Relaxed surfaces of HfAl2Ge2 (P-3m1)

Miller indices refer to the conventional cell with roughly a = 4.1 Å, c = 6.2 Å. A slab's termination, or an adsorbate's site, needn't be the most stable one. Unless it was free, the lattice is the bulk crystal's, which may come from another functional.

A (01-12) slab (12 Al, 12 Ge and 6 Hf atoms), relaxed in r2SCAN:
30
Lattice="4.2515 0 0 0 9.4805 0 0 0 27.3691" pbc="T T F"
Ge 2.126 2.207 7.404
Al 0 3.671 7.602
Al 0 6.35 7.678
Ge 2.126 7.861 7.848
Hf 0 0.538 8.044
Ge 0 4.879 9.921
Al 2.126 6.226 9.924
Al 2.126 9.209 10.034
Hf 2.126 2.978 10.169
Ge 0 1.023 10.631
Ge 2.126 7.595 12.053
Al 0 2.609 12.521
Al 0 8.853 12.533
Hf 0 5.778 12.573
Ge 2.126 3.852 12.905
Ge 0 0.967 14.464
Al 2.126 2.21 14.848
Al 2.126 5.447 14.836
Hf 2.126 8.522 14.796
Ge 0 6.705 15.316
Ge 2.126 3.796 16.738
Hf 0 1.841 17.2
Al 0 5.091 17.335
Al 0 8.073 17.445
Ge 2.126 9.421 17.448
Hf 2.126 4.281 19.325
Ge 0 6.439 19.521
Al 2.126 7.95 19.691
Al 2.126 1.148 19.767
Ge 0 2.612 19.965
